Relaxed structures from a DFT study of these cases:
- Mo(C6H6)2 adsorbed on a full inhibitor layer of aniline (bound by aniline + OH* → C6H6N* + H2O; 4.5 per nm²) on amorphous Al2O3 with 7.2 OH per nm²
- the reaction [C6H6N]* + Mo(C6H6)2 → [C6H6N]Mo(C6H6)* + C6H6 at a full inhibitor layer of aniline (bound by aniline + OH* → C6H6N* + H2O; 4.5 per nm²) on amorphous Al2O3 with 7.2 OH per nm²
- the reaction Mo(C6H6)2 → Mo(C6H6)* + C6H6 at a full inhibitor layer of aniline (bound by aniline + OH* → C6H6N* + H2O; 4.5 per nm²) on amorphous Al2O3 with 7.2 OH per nm²
- Mo(C6H6)2 adsorbed on a full inhibitor layer of aniline (bound by aniline + OH* → C6H6N* + H2O; 4.5 per nm²), less one molecule per cell, on amorphous Al2O3 with 7.2 OH per nm²
- the reaction [C6H6N]* + Mo(C6H6)2 → [C6H6N]Mo(C6H6)* + C6H6 at a full inhibitor layer of aniline (bound by aniline + OH* → C6H6N* + H2O; 4.5 per nm²), less one molecule per cell, on amorphous Al2O3 with 7.2 OH per nm²
- the reaction Mo(C6H6)2 → Mo(C6H6)* + C6H6 at a full inhibitor layer of aniline (bound by aniline + OH* → C6H6N* + H2O; 4.5 per nm²), less one molecule per cell, on amorphous Al2O3 with 7.2 OH per nm²

They can include metastable forms and reference structures, such as a clean host or a free molecule. Learned potentials proposed many of the starting structures, and made any amorphous part.

A slab (Al36C30H40MoN4O57), relaxed in r2SCAN+rVV10 with the first 52 atoms held:
168
Lattice="10.3634 0 0 -0.0736 10.699 0 0 0 32.5" pbc="T T F"
H 0.559 4.656 6
H 9.607 0.713 6.199
H 5.632 10.403 6.731
O 0.467 5.129 6.829
O 9.748 10.666 6.761
H 9.216 6.821 7.071
O 5.081 10.394 7.52
H 5.85 3.325 7.611
H 1.074 0.032 7.696
O 8.667 6.339 7.703
O 9.895 2.857 7.856
O 7.309 9.059 7.923
O 7.394 1.112 8.008
O 5.21 2.731 8.013
O 2.407 3.369 8.13
Al 9.449 4.684 8.081
Al 1.776 5.05 8.104
O 2.843 6.349 8.106
Al 8.641 10.293 8.097
O 1.708 0.529 8.281
Al 1.059 2.227 8.485
Al 5.694 1.061 8.626
O 7.882 4.029 8.639
O 9.609 8.793 8.656
Al 8.473 2.212 8.85
Al 5.698 9.097 8.78
Al 8.071 7.672 8.858
O 3.776 9.044 9.201
Al 3.864 3.176 9.336
O 0.419 4.942 9.326
O 9.387 0.712 9.424
Al 3.141 7.388 9.432
O 4.031 1.361 9.509
O 6.329 7.542 9.528
Al 2.936 10.63 9.5
O 5.972 10.427 9.972
Al 6.879 4.149 10.114
O 0.801 2.328 10.245
O 5.134 4.168 10.174
Al 10.305 8.272 10.16
O 1.593 7.613 10.329
O 9.011 7.104 10.36
O 7.605 2.534 10.503
O 2.728 4.054 10.619
Al 0.226 0.58 10.739
O 4.096 6.629 10.674
Al 0.954 4.024 10.781
O 1.936 10.629 10.955
O 7.274 5.504 11.122
Al 5.875 6.843 11.183
O 9.971 9.604 11.252
Al 4.009 4.947 11.604
Al 5.876 10.098 11.633
Al 8.896 5.923 11.698
O 10.072 4.546 11.953
Al 8.005 1.797 12.086
Al 1.999 7.291 12.081
O 9.731 1.307 12.224
O 6.372 8.445 12.211
O 4.39 10.56 12.482
O 6.888 0.509 12.594
O 2.507 5.682 12.584
O 5.235 5.97 12.624
O 0.292 7.436 12.659
Al 2.554 10.41 12.681
O 4.477 3.579 12.771
Al 10.111 9.139 12.903
O 7.571 3.102 13.139
O 2.735 8.556 13.069
O 2.314 1.427 13.327
O 8.627 5.929 13.489
O 0.887 10.242 13.554
Al 5.99 3.378 13.742
Al 0.376 1.233 13.756
Al 3.522 2.538 13.811
Al 9.729 4.341 13.827
Al 7.104 8.521 13.895
Al 5.442 0.229 14.004
O 8.847 8.59 13.955
Al 2.269 5.439 14.317
Al 5.135 6.186 14.326
O 0.235 2.893 14.403
Al 9.952 7.038 14.435
O 5.108 1.908 14.463
O 0.565 5.516 14.53
O 2.611 3.754 14.738
H 1.666 3.371 14.84
O 6.507 7.156 14.808
O 6.694 9.993 14.843
O 6.008 4.73 14.901
O 3.505 6.622 14.923
Al 2.837 8.381 14.948
O 4.05 9.886 14.867
O 9.432 0.88 15.018
Al 7.633 5.611 15.056
O 0.999 8 15.179
O 8.603 4.131 15.274
Al 8.115 0 15.806
Al 9.186 2.542 15.814
H 4.088 9.954 15.841
H 6.706 2.042 15.941
O 8.892 6.638 15.886
H 0.902 8.103 16.139
N 7.498 1.677 16.47
H 8.676 7.227 16.626
H 1.214 0.899 16.847
N 2.788 8.926 16.809
H 2.264 9.795 16.882
H 3.709 0.796 17.016
C 1.797 1.778 17.117
N 8.915 9.742 17.077
H 9.853 10.127 17.125
C 3.183 1.725 17.204
N 10.066 2.977 17.449
C 1.111 2.951 17.452
H 4.149 6.739 17.499
C 3.909 2.838 17.6
H 9.794 3.958 17.558
H 4.982 2.784 17.706
H 6.687 8.334 17.706
C 1.851 4.078 17.824
C 7.115 1.758 17.864
C 3.232 4.009 17.906
H 6.1 10.545 17.887
H 7.537 3.889 17.957
C 8.807 8.7 17.966
H 1.326 4.991 18.092
C 3.161 8.547 18.089
H 3.785 4.874 18.236
C 7.604 8.001 18.183
C 3.862 7.361 18.34
C 6.393 0.75 18.451
H 0.535 8.752 18.483
C 7.421 2.979 18.554
C 9.962 8.223 18.621
C 7.593 6.856 18.976
H 2.308 10.291 19.024
H 6.658 6.328 19.112
C 2.82 9.349 19.195
C 9.933 7.096 19.42
C 8.746 6.388 19.596
C 4.15 6.975 19.645
H 1.846 1.746 19.673
Mo 9.256 2.516 19.651
C 5.868 0.901 19.761
H 4.661 6.035 19.824
H 0.485 6.77 19.905
H 0.138 10.542 19.868
C 7.036 3.036 19.955
H 5.229 0.129 20.171
H 8.731 5.489 20.201
C 0.979 1.841 20.314
C 0.028 0.786 20.366
H 7.017 4.006 20.443
C 6.159 2.029 20.47
C 3.118 8.959 20.49
H 1.341 3.949 20.691
C 3.782 7.76 20.73
C 0.669 3.116 20.844
H 8.481 0.147 21.228
C 9.212 0.945 21.168
H 2.823 9.6 21.313
H 5.725 2.173 21.454
C 9.848 3.274 21.632
H 4.011 7.445 21.74
C 9.015 2.153 21.877
H 9.617 4.234 22.075
H 8.098 2.293 22.433
